Relaxed crystal structures

Fe4Sb2O9 (Pbam), relaxed in r2SCAN+U:
{"group": "Pbam", "cell": {"a": 8.111, "b": 8.281, "c": 6.002}, "sites": [["Sb", "4g", 0.1879, 0.3223, 0], ["Fe", "4e", 0, 0, 0.2588], ["Fe", "4h", 0.1502, 0.6625, 0.5], ["O", "2d", 0, 0.5, 0.5], ["O", "4g", 0.1447, 0.081, 0], ["O", "4h", 0.1296, 0.0984, 0.5], ["O", "8i", 0.142, 0.7978, 0.2384]]}

Fe4As2O9 (Pbam), relaxed in r2SCAN+U:
{"group": "Pbam", "cell": {"a": 7.914, "b": 8.271, "c": 5.906}, "sites": [["As", "4g", 0.1965, 0.3043, 0], ["Fe", "4e", 0, 0, 0.2545], ["Fe", "4h", 0.1484, 0.665, 0.5], ["O", "2d", 0, 0.5, 0.5], ["O", "4g", 0.1468, 0.092, 0], ["O", "4h", 0.1249, 0.1034, 0.5], ["O", "8i", 0.1499, 0.7985, 0.2284]]}

Li4Fe2TeO8 (Pbam), relaxed in r2SCAN+U:
{"group": "Pbam", "cell": {"a": 9.98, "b": 5.066, "c": 6.137}, "sites": [["Te", "2d", 0, 0.5, 0.5], ["Fe", "4e", 0, 0, 0.2154], ["Li", "4g", 0.181, 0.503, 0], ["Li", "4h", 0.2207, 0.8647, 0.5], ["O", "4g", 0.1229, 0.1246, 0], ["O", "4h", 0.1071, 0.182, 0.5], ["O", "8i", 0.1103, 0.6681, 0.2839]]}

Fe2Al2As2O9 (Pbam), relaxed in r2SCAN+U:
{"group": "Pbam", "cell": {"a": 7.655, "b": 8.009, "c": 5.74}, "sites": [["As", "4g", 0.1801, 0.3199, 0], ["Al", "4e", 0, 0, 0.2533], ["Fe", "4h", 0.1505, 0.6725, 0.5], ["O", "2d", 0, 0.5, 0.5], ["O", "4g", 0.1339, 0.0979, 0], ["O", "4h", 0.111, 0.1094, 0.5], ["O", "8i", 0.1589, 0.816, 0.2297]]}

Fe2Al2As2O9 (Pbam), relaxed in r2SCAN+U:
{"group": "Pbam", "cell": {"a": 7.925, "b": 8.167, "c": 5.741}, "sites": [["As", "4g", 0.2092, 0.2946, 0], ["Fe", "4e", 0, 0, 0.2575], ["Al", "4h", 0.1461, 0.6538, 0.5], ["O", "2d", 0, 0.5, 0.5], ["O", "4g", 0.1516, 0.081, 0], ["O", "4h", 0.1398, 0.0935, 0.5], ["O", "8i", 0.138, 0.7822, 0.2388]]}

Fe2Cr2As2O9 (Pbam), relaxed in r2SCAN+U:
{"group": "Pbam", "cell": {"a": 7.804, "b": 8.158, "c": 5.855}, "sites": [["As", "4g", 0.1883, 0.3137, 0], ["Cr", "4e", 0, 0, 0.2502], ["Fe", "4h", 0.1498, 0.6681, 0.5], ["O", "2d", 0, 0.5, 0.5], ["O", "4g", 0.144, 0.0969, 0], ["O", "4h", 0.1169, 0.1081, 0.5], ["O", "8i", 0.1557, 0.8063, 0.2293]]}

Fe2Ga2As2O9 (Pbam), relaxed in r2SCAN+U:
{"group": "Pbam", "cell": {"a": 7.739, "b": 8.165, "c": 5.882}, "sites": [["As", "4g", 0.1863, 0.3121, 0], ["Ga", "4e", 0, 0, 0.2529], ["Fe", "4h", 0.1469, 0.6712, 0.5], ["O", "2d", 0, 0.5, 0.5], ["O", "4g", 0.1423, 0.094, 0], ["O", "4h", 0.1157, 0.1115, 0.5], ["O", "8i", 0.1565, 0.806, 0.2278]]}

Fe2Al2Sb2O9 (Pbam), relaxed in r2SCAN+U:
{"group": "Pbam", "cell": {"a": 7.926, "b": 8.103, "c": 5.801}, "sites": [["Sb", "4g", 0.1777, 0.3333, 0], ["Al", "4e", 0, 0, 0.2567], ["Fe", "4h", 0.1536, 0.6663, 0.5], ["O", "2d", 0, 0.5, 0.5], ["O", "4g", 0.1348, 0.0856, 0], ["O", "4h", 0.1197, 0.0988, 0.5], ["O", "8i", 0.1438, 0.8106, 0.239]]}
